Relaxed crystal structures

CsTlGe2Cl6 (R3), relaxed in r2SCAN+rVV10:
{"group": "R3", "cell": {"a": 7.861, "c": 16.854}, "sites": [["Tl", "3a", 0, 0, 0.27], ["Cs", "3a", 0, 0, 0.7482], ["Ge", "3a", 0, 0, 0.0051], ["Ge", "3a", 0, 0, 0.5088], ["Cl", "9b", 0.4427, 0.0575, 0.2619], ["Cl", "9b", 0.5864, 0.0513, 0.7656]]}

Tl3InCl4 (Pm-3m), relaxed in r2SCAN+rVV10:
{"group": "Pm-3m", "cell": {"a": 6.352}, "sites": [["In", "1a", 0, 0, 0], ["Tl", "3c", 0, 0.5, 0.5], ["Cl", "1b", 0.5, 0.5, 0.5], ["Cl", "3d", 0.5, 0, 0]]}

KTl2InCl4 (I4/mmm), relaxed in r2SCAN+rVV10:
{"group": "I4/mmm", "cell": {"a": 7.543, "c": 7.559}, "sites": [["In", "2a", 0, 0, 0], ["K", "2b", 0, 0, 0.5], ["Tl", "4c", 0, 0.5, 0], ["Cl", "8f", 0.25, 0.25, 0.25]]}

KTl2InCl4 (Fmm2), relaxed in r2SCAN+rVV10:
{"group": "Fmm2", "cell": {"a": 7.569, "b": 10.726, "c": 10.709}, "sites": [["K", "4a", 0, 0, 0], ["Tl", "8c", 0, 0.2307, 0.2707], ["In", "4a", 0, 0, 0.536], ["Cl", "8b", 0.25, 0.25, 0.0117], ["Cl", "8d", 0.2406, 0, 0.7504]]}

KTl2InCl4 (Imm2), relaxed in r2SCAN+rVV10:
{"group": "Imm2", "cell": {"a": 7.559, "b": 7.57, "c": 7.637}, "sites": [["K", "2a", 0, 0, 0], ["Tl", "2a", 0, 0, 0.4988], ["Tl", "2b", 0, 0.5, 0.9263], ["In", "2b", 0, 0.5, 0.4341], ["Cl", "8e", 0.2422, 0.261, 0.2357]]}
